Relaxed structures: Pm-3m ZrRu(100) on Fd-3m Bi2Ir2O7(100)

5 cells of ZrRu(100) on 1 of Bi2Ir2O7(100), with [02-1] along [011]; the film is strained by +0.2% and +0.2% in the plane and +0.0% along its normal. The learned potential PET-MAD placed the film on the substrate, for up to three pairs of terminations. DFT then relaxed up to 6 Å on each side of the interface, with the rest of the substrate held and the rest of the film rigid, and the same atoms of each slab alone.

The interface (10 Bi, 10 Ir, 35 O, 20 Ru and 20 Zr atoms), relaxed in r2SCAN+rVV10:
95
Lattice="7.2885 0 0 0 7.2885 0 0 0 38.4" pbc="T T F"
Bi 3.641 1.393 6.828
Ir 7.285 5.726 7.105
O 3.645 3.382 7.429
O 0 3.889 7.48
O 1.661 1.521 7.92
O 5.624 1.519 7.92
O 1.641 5.985 7.879
O 5.637 5.989 7.873
O 3.643 0.129 8.573
Bi 1.86 3.547 8.91
Bi 5.423 3.544 8.908
Ir 1.842 0.048 9.284
Ir 5.447 0.048 9.284
O 0 7.279 10.05
O 0.001 3.601 10.289
O 2.132 1.543 10.521
O 5.158 1.545 10.521
O 2.123 5.849 10.563
O 5.168 5.851 10.563
O 3.643 3.658 10.98
Bi 0.002 5.453 11.683
Bi 0 1.895 11.762
Ir 3.645 1.857 11.792
Ir 3.647 5.463 11.788
O 3.644 0 12.609
O 0 0 13.062
O 2.143 2.143 13.062
O 5.146 2.143 13.062
O 2.143 5.146 13.062
O 5.146 5.146 13.062
O 0 3.644 13.515
Bi 1.898 0.001 14.183
Ir 1.815 3.652 14.314
Ir 5.497 3.643 14.353
Bi 5.519 7.216 14.458
O 3.646 3.509 15.157
O 1.54 5.288 15.43
O 5.784 5.15 15.695
O 1.543 2.18 15.766
O 5.819 2.296 15.933
O 3.654 0.123 15.964
O 7.281 0.117 16.204
Bi 3.448 2.037 16.835
Bi 3.027 5.562 16.986
Ir 0.168 1.837 17.221
Ir 0.234 5.736 17.18
Bi 5.668 4.096 17.707
O 0.494 3.688 18.229
O 1.668 1.288 18.596
O 4.687 6.249 18.81
O 6.143 1.522 18.87
Ir 1.805 6.618 19.185
O 2.516 4.761 19.303
Zr 6.513 6.887 19.456
O 3.776 3.066 20.309
O 6.166 4.684 20.277
Zr 0.931 4.206 20.417
Zr 2.515 1.363 20.62
Zr 4.008 5.383 20.569
Zr 5.653 2.371 20.705
Ru 1.917 6.337 22.181
Ru 4.809 0.451 22.258
Ru 0.544 2.032 22.28
Ru 3.401 3.353 22.428
Ru 6.256 4.834 22.403
Zr 7.032 7.037 23.739
Zr 1.204 4.149 23.846
Zr 2.657 1.194 23.893
Zr 5.596 2.655 23.921
Zr 4.101 5.588 23.864
Ru 4.847 0.465 25.49
Ru 0.474 1.924 25.492
Ru 3.383 3.401 25.496
Ru 6.303 4.861 25.492
Ru 1.916 6.314 25.471
Zr 2.656 1.205 27.135
Zr 5.572 2.663 27.135
Zr 1.199 4.12 27.135
Zr 4.114 5.578 27.135
Zr 7.03 7.036 27.135
Ru 4.843 0.474 28.69
Ru 0.47 1.931 28.69
Ru 3.386 3.389 28.69
Ru 6.301 4.847 28.69
Ru 1.928 6.304 28.69
Zr 2.655 1.198 30.427
Zr 5.571 2.655 30.427
Zr 1.198 4.113 30.427
Zr 4.113 5.571 30.427
Zr 7.029 7.028 30.427
Ru 4.841 0.468 31.678
Ru 0.468 1.926 31.678
Ru 3.384 3.384 31.678
Ru 6.299 4.841 31.678
Ru 1.926 6.299 31.678

The strained slab of Pm-3m ZrRu(100) alone (20 Ru and 20 Zr atoms), relaxed in r2SCAN+rVV10:
40
Lattice="7.2885 0 0 0 7.2885 0 0 0 25.6" pbc="T T F"
Zr 2.707 1.145 7.315
Zr 5.623 2.602 7.315
Zr 1.25 4.06 7.315
Zr 4.165 5.518 7.315
Zr 7.08 6.976 7.315
Ru 4.894 0.416 8.81
Ru 0.521 1.874 8.81
Ru 3.437 3.332 8.81
Ru 6.352 4.789 8.81
Ru 1.979 6.247 8.81
Zr 2.708 1.145 10.536
Zr 5.623 2.603 10.536
Zr 1.25 4.061 10.536
Zr 4.166 5.519 10.536
Zr 7.081 6.976 10.536
Ru 4.895 0.417 12.092
Ru 0.522 1.874 12.092
Ru 3.437 3.332 12.092
Ru 6.353 4.79 12.092
Ru 1.979 6.248 12.092
Zr 2.708 1.146 13.783
Zr 5.624 2.604 13.783
Zr 1.25 4.061 13.783
Zr 4.166 5.519 13.783
Zr 7.081 6.977 13.783
Ru 4.895 0.415 15.338
Ru 0.522 1.873 15.338
Ru 3.437 3.33 15.338
Ru 6.353 4.788 15.338
Ru 1.98 6.246 15.338
Zr 2.707 1.139 17.075
Zr 5.622 2.596 17.075
Zr 1.249 4.054 17.075
Zr 4.165 5.512 17.075
Zr 7.08 6.969 17.075
Ru 4.893 0.409 18.326
Ru 0.52 1.867 18.326
Ru 3.435 3.325 18.326
Ru 6.351 4.782 18.326
Ru 1.978 6.24 18.326
